Relaxed structures: Ti(0001) on KCl(001) (rock salt structure)

The metal film is strained to fit the substrate, and the learned potential PET-MAD placed it. DFT then relaxed the substrate's upper half and the film's two nearest planes, with the rest of the film rigid.

The strained film alone (60 Ti atoms), relaxed in r2SCAN+rVV10:
60
Lattice="-8.8178 0 0 -4.4089 -13.2268 0 0 0 27.2862" pbc="T T F"
Ti -4.44 -12.65 14.874
Ti -8.842 -9.999 14.896
Ti -4.442 -7.351 14.899
Ti -8.85 -4.709 14.881
Ti -4.445 -2.05 14.903
Ti -10.332 -12.681 15.001
Ti -7.37 -12.677 15.002
Ti -11.787 -10.024 14.995
Ti -5.897 -10.027 14.995
Ti -10.313 -7.375 14.991
Ti -7.381 -7.38 14.999
Ti -5.909 -4.741 14.995
Ti -2.963 -4.733 15.001
Ti -7.381 -2.096 14.997
Ti -1.497 -2.086 14.992
Ti -11.829 -11.731 17.089
Ti -5.863 -11.736 17.088
Ti -8.848 -11.647 17.08
Ti -10.267 -9.087 17.082
Ti -7.414 -9.096 17.086
Ti -4.434 -8.998 17.073
Ti -8.848 -6.354 17.077
Ti -5.861 -6.447 17.086
Ti -3.008 -6.449 17.085
Ti -7.416 -3.808 17.087
Ti -1.446 -3.798 17.084
Ti -4.437 -3.706 17.071
Ti -5.862 -1.158 17.088
Ti -3.009 -1.162 17.088
Ti -8.841 -1.055 17.068
Ti -10.312 -12.722 19.442
Ti -7.372 -12.722 19.442
Ti -4.433 -12.722 19.442
Ti -11.781 -10.077 19.442
Ti -8.842 -10.077 19.442
Ti -5.903 -10.077 19.442
Ti -10.312 -7.431 19.442
Ti -7.372 -7.431 19.442
Ti -4.433 -7.431 19.442
Ti -8.842 -4.786 19.442
Ti -5.903 -4.786 19.442
Ti -2.963 -4.786 19.442
Ti -7.372 -2.141 19.442
Ti -4.433 -2.141 19.442
Ti -1.494 -2.141 19.442
Ti -11.781 -11.84 21.755
Ti -8.842 -11.84 21.755
Ti -5.903 -11.84 21.755
Ti -10.312 -9.195 21.755
Ti -7.372 -9.195 21.755
Ti -4.433 -9.195 21.755
Ti -8.842 -6.55 21.755
Ti -5.903 -6.55 21.755
Ti -2.963 -6.55 21.755
Ti -7.372 -3.904 21.755
Ti -4.433 -3.904 21.755
Ti -1.494 -3.904 21.755
Ti -8.842 -1.259 21.755
Ti -5.903 -1.259 21.755
Ti -2.963 -1.259 21.755

The substrate's slab alone (18 Cl and 18 K atoms), relaxed in r2SCAN+rVV10:
36
Lattice="-8.8178 0 0 -4.4089 -13.2268 0 0 0 27.2862" pbc="T T F"
K -11.021 -11.022 5.518
K -6.612 -11.022 5.518
Cl -8.818 -8.818 5.5
Cl -4.409 -8.818 5.5
K -11.021 -6.613 5.518
K -6.612 -6.613 5.518
Cl -8.818 -4.409 5.5
Cl -4.409 -4.409 5.5
K -6.612 -2.204 5.518
K -2.203 -2.204 5.518
Cl -4.409 0 5.5
Cl 0 0 5.5
Cl -11.022 -11.022 8.635
Cl -6.613 -11.022 8.635
K -8.818 -8.818 8.635
K -4.409 -8.818 8.635
Cl -6.613 -6.613 8.635
Cl -2.204 -6.613 8.635
K -8.818 -4.409 8.635
K -4.409 -4.409 8.635
Cl -6.613 -2.204 8.635
Cl -2.204 -2.204 8.635
K -4.409 0 8.635
K 0 0 8.635
K -11.023 -11.023 11.749
K -6.614 -11.023 11.749
K -6.614 -6.614 11.749
K -2.205 -6.614 11.749
K -6.614 -2.205 11.749
K -2.205 -2.205 11.749
Cl -8.818 -8.817 11.773
Cl -4.409 -8.817 11.773
Cl -8.818 -4.409 11.773
Cl -4.409 -4.409 11.773
Cl -4.409 0 11.773
Cl 0 0 11.773

The strained film alone (60 Ti atoms), relaxed in r2SCAN+rVV10:
60
Lattice="-8.8178 0 0 -4.4089 -13.2268 0 0 0 27.2862" pbc="T T F"
Ti -10.382 -12.59 14.198
Ti -7.443 -12.59 14.198
Ti -4.504 -12.59 14.198
Ti -11.852 -9.944 14.198
Ti -8.913 -9.944 14.198
Ti -5.973 -9.944 14.198
Ti -10.382 -7.299 14.198
Ti -7.443 -7.299 14.198
Ti -4.504 -7.299 14.198
Ti -8.913 -4.654 14.198
Ti -5.973 -4.654 14.198
Ti -3.034 -4.654 14.198
Ti -7.443 -2.008 14.198
Ti -4.504 -2.008 14.198
Ti -1.564 -2.008 14.198
Ti -11.854 -11.62 16.314
Ti -8.915 -11.62 16.314
Ti -5.975 -11.62 16.314
Ti -10.384 -8.975 16.314
Ti -7.445 -8.975 16.314
Ti -4.506 -8.975 16.314
Ti -8.915 -6.329 16.314
Ti -5.975 -6.329 16.314
Ti -3.036 -6.329 16.314
Ti -7.445 -3.684 16.314
Ti -4.506 -3.684 16.314
Ti -1.566 -3.684 16.314
Ti -8.915 -1.039 16.314
Ti -5.975 -1.039 16.314
Ti -3.036 -1.039 16.314
Ti -10.385 -12.645 18.678
Ti -7.446 -12.645 18.678
Ti -4.506 -12.645 18.678
Ti -11.855 -10 18.678
Ti -8.915 -10 18.678
Ti -5.976 -10 18.678
Ti -10.385 -7.354 18.678
Ti -7.446 -7.354 18.678
Ti -4.506 -7.354 18.678
Ti -8.915 -4.709 18.678
Ti -5.976 -4.709 18.678
Ti -3.037 -4.709 18.678
Ti -7.446 -2.064 18.678
Ti -4.506 -2.064 18.678
Ti -1.567 -2.064 18.678
Ti -11.855 -11.763 20.991
Ti -8.915 -11.763 20.991
Ti -5.976 -11.763 20.991
Ti -10.385 -9.118 20.991
Ti -7.446 -9.118 20.991
Ti -4.506 -9.118 20.991
Ti -8.915 -6.473 20.991
Ti -5.976 -6.473 20.991
Ti -3.037 -6.473 20.991
Ti -7.446 -3.827 20.991
Ti -4.506 -3.827 20.991
Ti -1.567 -3.827 20.991
Ti -8.915 -1.182 20.991
Ti -5.976 -1.182 20.991
Ti -3.037 -1.182 20.991
